Relaxed crystal structures

Zr7Al (Fm-3m), relaxed in r2SCAN:
{"group": "Fm-3m", "cell": {"a": 8.944}, "sites": [["Al", "4a", 0, 0, 0], ["Zr", "4b", 0.5, 0.5, 0.5], ["Zr", "24d", 0, 0.25, 0.25]]}

Zr5Al3 (I4/mcm), relaxed in PBEsol:
{"group": "I4/mcm", "cell": {"a": 10.969, "c": 5.327}, "sites": [["Zr", "4b", 0, 0.5, 0.25], ["Zr", "16k", 0.0787, 0.2199, 0], ["Al", "4a", 0, 0, 0.25], ["Al", "8h", 0.1634, 0.6634, 0]]}

Zr3Al (Pm-3n), relaxed in PBEsol:
{"group": "Pm-3n", "cell": {"a": 5.48}, "sites": [["Al", "2a", 0, 0, 0], ["Zr", "6c", 0.25, 0, 0.5]]}

Zr5Al (P-6m2), relaxed in r2SCAN:
{"group": "P-6m2", "cell": {"a": 4.948, "c": 6.249}, "sites": [["Zr", "2g", 0, 0, 0.246], ["Al", "1c", "1/3", "2/3", 0], ["Zr", "1e", "2/3", "1/3", 0], ["Zr", "1d", "1/3", "2/3", 0.5], ["Zr", "1f", "2/3", "1/3", 0.5]]}

Zr3Al2 (P42/mnm), relaxed in PBEsol:
{"group": "P4_2/mnm", "cell": {"a": 7.598, "c": 6.906}, "sites": [["Zr", "4f", 0.3427, 0.3427, 0], ["Zr", "4g", 0.1984, 0.8016, 0], ["Zr", "4d", 0, 0.5, 0.25], ["Al", "8j", 0.1213, 0.1213, 0.2139]]}

Zr11Al7 (P-31m), relaxed in PBEsol:
{"group": "P-31m", "cell": {"a": 8.389, "c": 5.801}, "sites": [["Al", "1a", 0, 0, 0], ["Zr", "1b", 0, 0, 0.5], ["Zr", "2c", "1/3", "2/3", 0], ["Zr", "2d", "1/3", "2/3", 0.5], ["Zr", "6k", 0.3197, 0, 0.236], ["Al", "6k", 0.6537, 0, 0.2615]]}

Zr5Al3 (P-3m1), relaxed in r2SCAN:
{"group": "P-3m1", "cell": {"a": 9.773, "c": 5.88}, "sites": [["Al", "1a", 0, 0, 0], ["Zr", "1b", 0, 0, 0.5], ["Zr", "3e", 0.5, 0, 0], ["Zr", "3f", 0.5, 0, 0.5], ["Zr", "6i", 0.164, 0.836, 0.2363], ["Zr", "2d", "1/3", "2/3", 0.7507], ["Al", "6i", 0.1685, 0.8315, 0.7386], ["Al", "2d", "1/3", "2/3", 0.2509]]}
